Relaxed surfaces of LiCo6Ge6 (P6/mmm)

Miller indices refer to the conventional cell with roughly a = 5.0 Å, c = 7.7 Å. A slab's termination, or an adsorbate's site, needn't be the most stable one. Unless it was free, the lattice is the bulk crystal's, which may come from another functional.

A (10-11) slab (18 Co, 18 Ge and 3 Li atoms, net moment 7.9 μB), relaxed in r2SCAN with the first 15 atoms held:
39
Lattice="5.0161 0 0 2.4702 8.7705 0 0 0 24.7209" pbc="T T F"
Ge 2.523 2.627 10.169
Li 5.016 6.651 10.791
Ge 5.039 1.918 11.42
Co 1.273 3.906 11.72
Co 3.781 3.913 11.724
Co 2.508 8.291 11.72
Ge 2.546 0.103 12.049
Ge 2.525 5.902 12.026
Ge 2.546 2.32 13.305
Ge 5.037 5.195 13.275
Co 5.054 2.841 13.601
Co 3.781 7.243 13.61
Co 6.289 7.226 13.6
Ge 5.069 0.497 13.93
Li 2.546 4.521 14.552
Li 2.529 8.581 7.082
Ge 2.6 4.051 7.534
Co 2.503 1.706 7.966
Co 3.83 6.025 8.126
Co 6.212 6.001 8.07
Ge 5.035 8.107 8.094
Ge 5.014 2.11 8.332
Ge 5.035 4.348 9.508
Ge 2.495 7.381 9.513
Co 2.527 4.983 9.846
Co 1.302 0.579 9.867
Co 3.769 0.592 9.879
Ge 5.049 8.513 15.19
Co 1.371 1.779 15.442
Co 3.823 1.769 15.494
Co 5.036 6.137 15.451
Ge 2.557 6.801 15.849
Ge 5.101 3.692 15.868
Ge 5.122 0.407 17.064
Ge 2.61 3.068 17.135
Co 6.431 5.111 17.154
Co 3.823 5.228 17.291
Co 2.587 0.671 17.376
Ge 5.402 7.142 17.729

A (10-11) slab (36 Co, 36 Ge and 6 Li atoms, net moment 7.9 μB), relaxed in r2SCAN with the first 32 atoms held:
78
Lattice="9.1117 0 0 -2.7198 9.6565 0 0 0 25.3424" pbc="T T F"
Ge 1.852 3.111 10.169
Ge 0.493 7.94 10.169
Li 6.402 1.803 10.791
Li 5.042 6.631 10.791
Ge 1.852 0.498 11.42
Ge 0.493 5.327 11.42
Co 3.431 2.25 11.724
Co 2.745 4.662 11.72
Co 7.301 4.662 11.72
Co 2.071 7.078 11.724
Co 1.385 9.49 11.72
Co 5.941 9.49 11.72
Ge -0.571 2.406 12.049
Ge 5.006 3.998 12.026
Ge -1.931 7.234 12.049
Ge 3.646 8.826 12.026
Ge 5.006 1.388 13.275
Ge 1.564 3.007 13.305
Ge 3.646 6.217 13.275
Ge 0.204 7.835 13.305
Co 2.745 0.734 13.601
Co 7.301 0.734 13.6
Co 6.637 3.153 13.61
Co 1.385 5.562 13.601
Co 5.941 5.562 13.6
Co 5.277 7.981 13.61
Ge 0.493 0.084 13.93
Ge -0.867 4.912 13.93
Li 3.682 3.603 14.552
Li 2.322 8.432 14.552
Ge 8.244 2.299 15.181
Ge 6.884 7.127 15.181
Li 6.156 9.624 7.077
Ge 3.174 3.662 7.587
Ge 1.849 8.454 7.554
Co 0.951 2.884 7.966
Co 4.134 7.633 8.035
Co -0.389 7.75 7.986
Co 6.115 0.517 8.146
Ge 7.756 2.265 8.108
Co 4.685 5.401 8.144
Ge 6.473 6.997 8.084
Co 5.393 2.754 8.159
Ge 2.01 0.604 8.337
Ge 0.573 5.412 8.297
Ge 6.446 4.473 9.413
Ge 2.798 6.033 9.507
Ge 5.06 9.28 9.519
Ge 4.181 1.138 9.562
Co -1.814 8.582 9.85
Co 2.763 8.575 9.835
Co 0.233 1.382 9.895
Co -0.453 3.747 9.863
Co 4.131 3.723 9.858
Co -1.135 6.212 9.888
Co 4.588 6.465 15.441
Co 1.392 1.633 15.51
Co 5.958 1.64 15.468
Co 0.74 4.013 15.465
Co 0.04 6.473 15.475
Co -0.623 8.838 15.452
Ge 3.625 0.949 15.778
Ge 4.535 9.051 15.823
Ge 5.894 4.205 15.878
Ge 2.244 5.763 15.878
Ge -0.951 4.865 17.045
Ge -2.398 9.633 17.005
Co 5.269 0.03 17.173
Ge 2.272 3.196 17.182
Co 3.971 4.862 17.163
Co 3.314 7.454 17.22
Ge 0.932 7.929 17.196
Co 4.618 2.524 17.3
Co -0.035 2.508 17.388
Co -1.375 7.37 17.382
Ge 5.566 6.513 17.723
Ge 6.892 1.652 17.785
Li 2.559 0.587 18.234

A (0001) slab (12 Co, 12 Ge and 2 Li atoms, net moment 4.8 μB), relaxed in r2SCAN with the first 10 atoms held:
26
Lattice="4.9782 0 0 -2.4891 4.355 0 0 0 28.0441" pbc="T T F"
Co -1.245 2.177 11.444
Co 1.245 2.177 11.444
Co 2.489 0 11.464
Ge 0 0 12.113
Ge 2.489 1.449 13.383
Ge 0 2.906 13.383
Ge 0 0 14.662
Co 2.489 0 15.268
Co -1.245 2.177 15.26
Co 1.245 2.177 15.26
Ge 0 0 7.024
Co 2.489 0 7.589
Co -1.245 2.177 7.585
Co 1.245 2.177 7.585
Li 0 0 9.638
Ge 2.489 1.446 9.586
Ge 0 2.909 9.586
Li 0 0 17.012
Ge 2.489 1.455 17.167
Ge 0 2.9 17.167
Co 2.489 0 19.088
Co -1.245 2.177 19.102
Co 1.245 2.177 19.102
Ge 0 0 19.453
Ge 2.489 1.444 21.069
Ge 0 2.911 21.069

A (10-10) slab (18 Co, 18 Ge and 3 Li atoms, net moment 0.3 μB), relaxed in r2SCAN with the first 13 atoms held:
39
Lattice="5.0161 0 0 0 7.6316 0 0 0 25.5839" pbc="T T F"
Ge 0.053 3.835 11.352
Ge 0.055 7.601 11.353
Co 1.311 1.917 12.071
Co 3.819 1.897 12.071
Co 1.311 5.72 12.071
Co 3.819 5.713 12.071
Ge 2.568 3.835 12.79
Ge 2.567 7.601 12.789
Li 0.076 0.012 14.232
Co 2.584 1.897 14.232
Ge 0.076 2.566 14.232
Ge 0.076 5.114 14.232
Co 2.584 5.713 14.232
Ge 2.464 3.804 7.108
Ge 2.453 7.628 7.145
Co 1.191 1.895 7.74
Co 1.168 5.721 7.66
Co 3.6 1.894 7.897
Co 3.59 5.721 7.889
Ge 4.929 3.807 8.284
Ge 4.932 7.625 8.349
Co 0.021 1.914 9.913
Co 0.036 5.706 9.88
Ge 2.507 2.559 9.97
Ge 2.512 5.061 9.964
Li 2.526 7.628 9.967
Ge 2.622 0.001 15.711
Ge 2.614 3.815 15.747
Co 1.353 1.897 16.365
Co 3.878 1.908 16.364
Co 1.355 5.74 16.369
Co 3.877 5.73 16.366
Ge 0.103 3.818 17.182
Ge 0.103 0.003 17.251
Co 0.151 1.935 18.524
Ge 2.657 2.55 18.505
Ge 2.656 5.085 18.507
Co 0.15 5.702 18.523
Li 2.643 0.001 18.651

A (20-21) slab (30 Co, 30 Ge and 5 Li atoms, net moment 6.3 μB), relaxed in r2SCAN with the first 26 atoms held:
65
Lattice="5.0161 0 0 2.4702 15.8633 0 0 0 24.1105" pbc="T T F"
Ge 2.525 6.92 10.486
Ge 5.016 12.264 10.5
Co 1.273 4.908 10.663
Co 3.781 4.915 10.665
Co 2.508 12.84 10.663
Ge 5.039 2.906 10.843
Li 5.016 14.697 11.189
Ge 2.523 10.64 11.539
Co 5.054 0.648 11.702
Co 3.781 8.598 11.708
Co 6.289 8.579 11.702
Ge 2.546 1.291 11.884
Ge 5.037 6.529 11.868
Ge 2.546 3.743 12.579
Ge 2.525 14.263 12.566
Co 5.054 4.32 12.742
Co 3.781 12.258 12.744
Co 6.289 12.251 12.742
Ge 5.039 10.249 12.922
Li 2.546 6.176 13.268
Ge 5.069 2.12 13.618
Co 1.311 0.078 13.787
Co 3.819 0.059 13.781
Co 5.054 7.991 13.781
Ge 5.037 13.871 13.947
Ge 2.546 8.634 13.964
Li 7.429 15.695 7.109
Ge 4.933 11.759 7.401
Co 2.471 1.804 7.57
Ge 2.449 7.713 7.633
Ge 4.983 2.373 7.733
Co 6.096 9.643 7.698
Co 3.738 9.706 7.676
Ge 4.951 15.449 8.31
Ge 5.018 4.825 8.507
Co 2.502 5.571 8.531
Ge 2.427 11.471 8.533
Co 3.735 13.439 8.649
Co 6.143 13.432 8.667
Li 4.944 7.347 8.828
Ge 2.523 3.338 9.377
Co 2.521 9.193 9.643
Co 1.257 1.262 9.651
Co 3.752 1.268 9.665
Ge 2.446 15.091 9.75
Ge 5.002 9.792 9.883
Ge 2.531 11.104 14.543
Co 1.33 3.75 14.796
Co 3.795 3.737 14.794
Ge 5.086 5.736 14.763
Co 4.992 11.638 14.833
Ge 2.567 1.67 15.057
Li 2.692 13.546 15.629
Co 1.43 7.454 15.755
Co 3.84 7.437 15.87
Ge 5.134 9.422 15.866
Co 5.078 15.301 15.869
Ge 0.117 0.257 15.969
Ge 2.572 5.41 16.062
Ge 5.067 2.815 16.739
Co 6.505 11.186 16.735
Ge 5.217 13.149 16.768
Co 2.572 3.183 16.872
Co 3.797 11.203 16.882
Ge 2.587 9.116 17.065

A (11-22) slab (30 Co, 30 Ge and 5 Li atoms, net moment 10.1 μB), relaxed in r2SCAN with the first 17 atoms held:
65
Lattice="8.7099 0 0 0 9.1117 0 0 0 24.4904" pbc="T T F"
Ge 4.355 0.204 10.868
Co 0 0.711 11.199
Co 4.355 5.277 11.206
Ge 0 5.821 11.561
Co 2.177 0.026 12.238
Co 6.532 0.026 12.238
Ge 1.447 2.286 12.227
Li 4.355 2.322 12.25
Ge 7.263 2.286 12.227
Co 2.177 4.581 12.238
Co 6.532 4.581 12.238
Ge 2.906 6.884 12.254
Ge 5.803 6.884 12.254
Ge 0 7.956 12.953
Co 0 3.918 13.291
Co 4.355 8.463 13.284
Ge 4.355 4.461 13.645
Co 0 3.39 7.392
Ge 0 8.227 7.512
Ge 2.927 0.529 7.948
Ge 5.783 0.529 7.948
Li 4.355 4.803 7.947
Ge 1.526 5.146 7.913
Ge 7.183 5.146 7.913
Co 2.059 2.766 8.115
Co 6.651 2.766 8.115
Co 2.211 7.384 8.136
Co 6.499 7.384 8.136
Ge 0 1.421 8.787
Co 4.355 1.996 9.162
Co 0 6.556 9.198
Ge 4.355 7.155 9.445
Li 0 3.718 10.098
Ge 2.948 3.679 10.124
Ge 5.762 3.679 10.124
Co 2.197 1.404 10.157
Co 6.513 1.404 10.157
Co 2.178 5.933 10.162
Co 6.532 5.933 10.162
Ge 1.456 8.24 10.174
Ge 7.254 8.24 10.174
Ge 2.949 0.905 14.34
Ge 5.761 0.905 14.34
Co 2.18 3.211 14.299
Co 6.53 3.211 14.299
Co 2.158 7.773 14.329
Co 6.552 7.773 14.329
Li 0 0.912 14.436
Ge 1.44 5.504 14.355
Ge 7.27 5.504 14.355
Ge 4.355 6.629 15.027
Co 4.355 2.634 15.318
Co 0 7.185 15.347
Ge 0 3.13 15.813
Co 2.144 1.862 16.312
Co 6.566 1.862 16.312
Co 2.218 6.319 16.382
Co 6.492 6.319 16.382
Ge 1.582 8.617 16.536
Ge 7.128 8.617 16.536
Ge 2.917 4.093 16.557
Ge 5.793 4.093 16.557
Li 4.355 9.006 16.586
Ge 0 5.481 17.003
Co 0 1.132 17.154

A (20-23) slab (42 Co, 42 Ge and 7 Li atoms, net moment 12.4 μB), relaxed in r2SCAN with the first 35 atoms held:
91
Lattice="5.0161 0 0 2.3946 20.0271 0 0 0 26.6513" pbc="T T F"
Ge 4.995 13.473 11.386
Co 1.273 5.863 11.535
Co 3.781 5.878 11.548
Co 4.978 15.876 11.535
Ge 4.963 18.287 11.691
Li 2.546 3.027 11.961
Ge 5.016 9.714 11.971
Ge 2.47 16.386 11.968
Ge 2.523 7.806 12.242
Co 1.311 0.162 12.363
Co 3.819 0.157 12.359
Co 2.508 10.17 12.359
Ge 2.491 12.543 12.481
Ge 5.071 2.06 13.033
Co 5.054 4.464 13.182
Co 3.743 14.477 13.182
Co 6.251 14.492 13.195
Ge 5.039 6.875 13.338
Ge 2.546 4.973 13.615
Li 5.016 11.641 13.608
Ge 2.47 18.328 13.618
Ge 4.994 16.42 13.889
Co 1.273 8.771 14.006
Co 3.781 8.777 14.01
Co 4.978 18.785 14.006
Ge 2.567 1.131 14.127
Ge 2.525 10.674 14.68
Co 1.311 3.08 14.842
Co 3.819 3.065 14.829
Co 2.508 13.078 14.829
Ge 2.493 15.489 14.985
Li 0.076 0.229 15.255
Ge 2.546 6.916 15.265
Ge 5.016 13.588 15.262
Ge 5.069 5.007 15.536
Li 4.903 6.674 6.579
Ge 2.542 2.267 7.097
Ge 4.99 4.198 7.512
Co 2.597 4.618 7.502
Ge 2.412 6.932 7.496
Li 2.407 15.413 8.235
Ge 5.015 1.061 8.291
Co 3.767 8.657 8.328
Co 1.055 8.608 8.367
Co 2.396 18.682 8.353
Ge 4.973 10.747 8.731
Ge 4.894 18.891 8.653
Co 1.258 2.981 9.006
Co 3.733 2.926 9.092
Co 5.031 13.106 9.104
Ge 2.464 12.793 9.16
Ge 4.914 15.434 9.212
Ge 2.529 4.897 9.752
Co 2.519 7.296 9.928
Ge 2.452 9.738 9.928
Co 3.651 17.271 9.95
Co 6.255 17.26 9.903
Ge 2.529 1.053 10.206
Ge 4.997 7.671 10.325
Ge 2.447 19.237 10.643
Co 5.078 1.572 10.673
Co 6.207 11.544 10.743
Co 3.743 11.57 10.699
Ge 5.028 3.975 10.797
Co 6.297 17.42 15.649
Co 5.071 7.369 15.67
Co 3.744 17.366 15.68
Ge 5.046 9.731 15.816
Ge 5.032 19.245 16.319
Co 3.811 11.694 16.436
Co 2.562 1.737 16.513
Co 6.27 11.708 16.456
Ge 2.555 4.048 16.77
Ge 5.013 15.6 16.803
Ge 5.115 2.108 16.854
Co 3.697 6.101 17.231
Ge 2.549 13.535 17.231
Co 1.348 6.081 17.3
Co 2.439 15.977 17.313
Ge 2.536 18.315 17.603
Co 1.368 0.286 17.889
Co 3.922 0.356 17.951
Ge 2.53 10.492 18.016
Ge 4.999 7.867 18.092
Co 5.05 10.173 18.091
Ge 5.036 12.514 18.464
Co 3.954 14.623 18.75
Li 5.118 17.451 18.8
Co 6.22 14.597 18.894
Li 2.498 8.034 19.05
Ge 2.673 16.317 19.681
